Relaxed structures from a DFT study of PtCl adsorbed on Si-terminated PtSi(011) (axes b < a < c)

They can include metastable forms and reference structures, such as a clean host or a free molecule. Learned potentials proposed many of the starting structures, and made any amorphous part.

A slab (ClPt49Si48), relaxed in rev-vdW-DF2 with the first 48 atoms held:
98
Lattice="13.2958 0 0 -5.9615 11.8844 0 0 0 25" pbc="T T F"
Si 6.135 1.099 6
Si 12.101 1.52 6
Si 1.321 4.07 6
Si 7.286 4.491 6
Si -3.494 7.041 6
Si 2.472 7.462 6
Si 4.988 10.012 6
Si -2.342 10.433 6
Pt 3.877 0.831 6.859
Pt 8.06 2.352 6.859
Pt -0.938 3.802 6.859
Pt 3.245 5.323 6.859
Pt 7.544 6.773 6.859
Pt -1.569 8.294 6.859
Pt 2.729 9.744 6.859
Pt 6.912 11.265 6.859
Pt 10.164 0.376 7.21
Pt 1.167 1.826 7.21
Pt 5.35 3.347 7.21
Pt 9.648 4.797 7.21
Pt 0.535 6.318 7.21
Pt 4.834 7.768 7.21
Pt -4.279 9.289 7.21
Pt 0.019 10.739 7.21
Si 7.906 0.108 8.069
Si 10.422 2.658 8.069
Si 3.091 3.079 8.069
Si 5.607 5.629 8.069
Si -1.723 6.051 8.069
Si 0.793 8.601 8.069
Si 6.758 9.022 8.069
Si -4.021 11.572 8.069
Si 4.608 0.151 9.099
Si 7.124 2.701 9.099
Si -0.206 3.122 9.099
Si 2.31 5.672 9.099
Si 8.275 6.093 9.099
Si -2.505 8.643 9.099
Si 3.461 9.065 9.099
Si 5.977 11.615 9.099
Pt 0.567 0.984 9.958
Pt 4.866 2.433 9.958
Pt 9.049 3.955 9.958
Pt 0.051 5.405 9.958
Pt 4.234 6.926 9.958
Pt 8.533 8.376 9.958
Pt -0.58 9.897 9.958
Pt 3.719 11.347 9.958
Pt -2.676 6.397 10.249
Pt 6.946 0.468 10.278
Pt 11.173 1.966 10.259
Pt 2.135 3.445 10.266
Pt 6.361 4.941 10.266
Pt 1.543 7.898 10.274
Pt 5.806 9.386 10.267
Pt -3.271 10.888 10.263
Si 2.844 1.304 11.127
Si 8.943 1.641 11.123
Si -1.958 4.257 11.122
Si 4.132 4.607 11.122
Si 6.511 7.243 11.121
Si -0.708 7.606 11.072
Si 1.709 10.215 11.107
Si 7.794 10.556 11.122
Si -0.422 1.242 12.294
Si 5.535 1.644 12.296
Si 8.043 4.19 12.29
Si 0.742 4.621 12.296
Si 3.25 7.17 12.278
Si 9.184 7.598 12.278
Si -1.599 10.152 12.285
Si 4.403 10.586 12.281
Pt 10.555 1.014 13.047
Pt 5.727 3.955 13.046
Pt 10.028 5.392 13.036
Pt 0.932 6.956 12.991
Pt 5.217 8.382 13.045
Pt -3.928 9.92 13.046
Pt 1.556 2.435 13.062
Pt -1.831 7.859 13.126
Pt 0.384 11.33 13.093
Pt 3.579 0.437 13.21
Pt 7.83 1.886 13.202
Pt -1.216 3.419 13.235
Pt 3.04 4.874 13.204
Pt 7.246 6.374 13.202
Pt 2.465 9.375 13.186
Pt 6.684 10.835 13.203
Si -1.034 5.694 14.127
Si 0.197 9.095 14.105
Si 1.296 0.179 14.18
Si 3.83 2.726 14.18
Si 9.77 3.141 14.157
Si 4.968 6.125 14.167
Si 7.484 8.672 14.158
Si 2.702 11.65 14.176
Pt -0.265 7.34 15.543
Cl -0.471 7.378 17.775

A slab (ClPt49Si48), relaxed in rev-vdW-DF2 with the first 48 atoms held:
98
Lattice="13.2958 0 0 -5.9615 11.8844 0 0 0 25" pbc="T T F"
Si 6.135 1.099 6
Si 12.101 1.52 6
Si 1.321 4.07 6
Si 7.286 4.491 6
Si -3.494 7.041 6
Si 2.472 7.462 6
Si 4.988 10.012 6
Si -2.342 10.433 6
Pt 3.877 0.831 6.859
Pt 8.06 2.352 6.859
Pt -0.938 3.802 6.859
Pt 3.245 5.323 6.859
Pt 7.544 6.773 6.859
Pt -1.569 8.294 6.859
Pt 2.729 9.744 6.859
Pt 6.912 11.265 6.859
Pt 10.164 0.376 7.21
Pt 1.167 1.826 7.21
Pt 5.35 3.347 7.21
Pt 9.648 4.797 7.21
Pt 0.535 6.318 7.21
Pt 4.834 7.768 7.21
Pt -4.279 9.289 7.21
Pt 0.019 10.739 7.21
Si 7.906 0.108 8.069
Si 10.422 2.658 8.069
Si 3.091 3.079 8.069
Si 5.607 5.629 8.069
Si -1.723 6.051 8.069
Si 0.793 8.601 8.069
Si 6.758 9.022 8.069
Si -4.021 11.572 8.069
Si 4.608 0.151 9.099
Si 7.124 2.701 9.099
Si -0.206 3.122 9.099
Si 2.31 5.672 9.099
Si 8.275 6.093 9.099
Si -2.505 8.643 9.099
Si 3.461 9.065 9.099
Si 5.977 11.615 9.099
Pt 0.567 0.984 9.958
Pt 4.866 2.433 9.958
Pt 9.049 3.955 9.958
Pt 0.051 5.405 9.958
Pt 4.234 6.926 9.958
Pt 8.533 8.376 9.958
Pt -0.58 9.897 9.958
Pt 3.719 11.347 9.958
Pt 6.949 0.472 10.282
Pt 11.175 1.961 10.258
Pt 2.139 3.444 10.263
Pt 6.363 4.941 10.265
Pt -2.687 6.399 10.252
Pt 1.542 7.905 10.267
Pt 5.808 9.386 10.266
Pt -3.27 10.889 10.265
Si 2.844 1.305 11.126
Si 8.945 1.646 11.123
Si -1.965 4.259 11.104
Si 4.134 4.606 11.122
Si 6.512 7.241 11.122
Si -0.698 7.587 11.089
Si 1.712 10.216 11.106
Si 7.795 10.553 11.123
Si -0.422 1.236 12.285
Si 5.532 1.648 12.291
Si 8.052 4.188 12.291
Si 0.741 4.622 12.297
Si 3.259 7.166 12.282
Si 9.192 7.589 12.277
Si -1.596 10.158 12.277
Si 4.404 10.581 12.281
Pt 10.558 1.003 13.042
Pt 5.731 3.955 13.046
Pt 0.95 6.93 13.026
Pt 5.221 8.383 13.043
Pt -3.929 9.912 13.046
Pt 1.549 2.44 13.058
Pt 10.035 5.382 13.081
Pt -1.831 7.884 13.13
Pt 0.386 11.335 13.092
Pt 3.577 0.437 13.207
Pt 7.83 1.883 13.204
Pt -1.226 3.424 13.203
Pt 3.046 4.874 13.208
Pt 7.258 6.369 13.204
Pt 2.458 9.362 13.187
Pt 6.688 10.831 13.204
Si 9.765 3.128 14.144
Si -1.021 5.74 14.129
Si 0.179 9.126 14.102
Si 1.295 0.183 14.173
Si 3.825 2.723 14.184
Si 4.982 6.124 14.164
Si 7.485 8.666 14.161
Si 2.7 11.638 14.171
Pt -0.382 7.521 15.59
Cl -0.818 5.17 16.312
